Relaxed point defects in SrPbRh (Pnma)

Each is one defect in a periodic cell, named by the atoms that it adds and removes. Nearby atoms may have rearranged, and its site needn't be the most stable one. Unless it was free, the lattice is the bulk crystal's, which may come from another functional.

One Sr vacancy (Pb16Rh16Sr15), relaxed in r2SCAN:
47
Lattice="-7.6852 0 8.2721 7.6852 -9.3923 0 15.3704 -18.7846 16.5441" pbc="T T T"
Rh 6.079 -8.218 0.951
Sr 3.662 -5.848 1.507
Sr 7.51 -10.459 2.781
Rh 2.258 -3.481 3.245
Pb 5.042 -8.218 3.558
Pb 2.56 -5.876 4.718
Rh 5.322 -10.629 4.983
Sr 0.173 -3.567 5.648
Sr 4.027 -8.218 6.74
Rh 1.595 -5.896 7.347
Pb 6.519 -10.452 7.496
Pb -1.228 -5.874 7.713
Pb 8.921 -12.975 8.914
Pb 1.231 -8.218 8.893
Rh 13.781 -17.611 9.162
Rh 6.132 -12.862 9.158
Sr 11.37 -15.298 9.756
Sr 3.684 -10.53 9.756
Sr 15.198 -19.937 10.826
Sr 7.51 -15.37 11.054
Rh 9.943 -12.955 11.518
Rh 2.341 -8.218 11.483
Pb 12.785 -17.611 11.791
Pb 5.087 -12.86 11.764
Pb 10.279 -15.303 13.053
Pb 2.594 -10.526 13.053
Rh 5.322 -15.199 13.255
Rh 13.125 -19.936 13.351
Sr 7.858 -12.869 13.92
Sr 11.683 -17.611 15.038
Sr 4.034 -12.941 15.024
Rh 9.278 -15.176 15.647
Rh 1.592 -10.652 15.647
Pb 6.519 -15.377 15.768
Pb 14.143 -19.955 15.985
Pb 8.876 -17.611 16.989
Pb 16.606 -22.246 17.186
Rh 13.817 -22.359 17.43
Sr 11.347 -19.981 18.051
Sr 15.198 -24.676 19.098
Rh 9.896 -17.611 19.675
Pb 12.772 -22.361 20.036
Pb 10.245 -19.953 21.262
Rh 13.125 -24.677 21.623
Sr 7.845 -17.611 22.182
Sr 11.719 -22.28 23.296
Rh 9.28 -19.933 23.891
